Relaxed surfaces of LiBeBO3 (P-1)

Miller indices refer to the conventional cell with roughly a = 4.6 Å, b = 4.7 Å, c = 5.9 Å, alpha = 68.2°, beta = 72.0°, gamma = 61.0°. A slab's termination, or an adsorbate's site, needn't be the most stable one. Unless it was free, the lattice is the bulk crystal's, which may come from another functional.

A (100) slab (6 B, 6 Be, 6 Li and 18 O atoms), relaxed in r2SCAN+rVV10:
36
Lattice="4.6633 0 0 2.1429 5.3884 0 0 0 24.886" pbc="T T F"
O 6.188 4.083 7.121
Li 1.543 1.103 7.439
Be 2.942 3.578 7.358
O 3.23 2.068 7.495
O 3.994 4.585 7.927
B 5.325 4.245 8.133
B 3.719 1.834 8.769
O 5.058 1.531 8.962
O 5.791 4.071 9.458
Li 2.875 5.077 9.506
O 2.876 1.924 9.832
Be 1.382 2.411 9.899
Be 5.229 4.301 10.999
O 3.736 4.758 11.124
O 5.469 2.653 11.422
Li 3.733 1.704 11.456
O 6.216 5.182 11.935
B 2.876 4.88 12.158
B 1.282 2.483 12.728
O 2.606 2.182 12.951
Li 2.946 0.271 13.43
O 3.353 4.711 13.464
O 5.086 2.606 13.762
Be 3.592 3.063 13.887
Be 2.776 4.953 14.987
O 3.803 0.051 15.054
Li 1.283 2.286 15.38
O 3.031 3.292 15.428
O 1.621 0.444 15.924
B 2.96 0.141 16.117
B 3.496 3.119 16.753
O 4.828 2.779 16.959
Li 0.472 0.873 17.447
O 5.591 5.296 17.391
Be 5.88 3.786 17.528
O 2.633 3.281 17.765

A (100) slab (10 B, 10 Be, 10 Li and 30 O atoms), relaxed in r2SCAN+rVV10 with the first 24 atoms held:
60
Lattice="4.6633 0 0 2.1429 5.3884 0 0 0 32.8521" pbc="T T F"
B 1.286 2.477 12.727
O 2.613 2.183 12.939
Li 2.957 0.278 13.459
O 3.356 4.729 13.463
O 5.095 2.609 13.764
Be 3.602 3.066 13.873
Be 2.783 4.956 14.996
O 3.81 0.025 15.106
Li 1.285 2.356 15.41
O 3.029 3.294 15.406
O 1.628 0.45 15.93
B 2.956 0.156 16.142
B 3.512 3.136 16.71
O 4.839 2.842 16.922
Li 0.52 0.937 17.442
O 5.582 5.387 17.446
O 2.658 3.267 17.747
Be 5.828 3.724 17.856
Be 2.866 0.226 18.979
O 1.373 0.683 19.089
Li 3.511 3.014 19.393
O 5.255 3.952 19.389
O 3.855 1.109 19.913
B 0.518 0.815 20.125
O 6.184 4.072 7.123
Li 1.54 1.092 7.441
Be 2.938 3.567 7.358
O 3.228 2.056 7.492
O 3.99 4.574 7.928
B 5.321 4.235 8.135
B 3.714 1.823 8.767
O 5.053 1.521 8.962
O 5.786 4.062 9.46
Li 2.871 5.066 9.503
O 2.871 1.914 9.83
Be 1.377 2.401 9.899
Be 5.224 4.295 11.001
O 3.728 4.748 11.121
Li 3.73 1.694 11.449
O 5.465 2.642 11.423
O 6.209 5.176 11.942
B 2.873 4.882 12.157
B 5.738 3.799 20.695
O 2.402 3.504 20.91
O 1.003 0.65 21.429
Li 2.738 1.599 21.403
O 4.883 3.933 21.731
Be 3.387 4.386 21.851
Be 0.427 0.891 22.953
O 3.597 1.379 23.022
Li 5.74 3.614 23.349
O 2.825 4.618 23.392
O 1.415 1.771 23.89
B 2.754 1.469 24.085
B 3.29 4.446 24.717
O 4.621 4.107 24.925
O 3.24 1.236 25.36
Li 4.928 2.2 25.412
Be 5.673 5.114 25.494
O 2.427 4.609 25.729
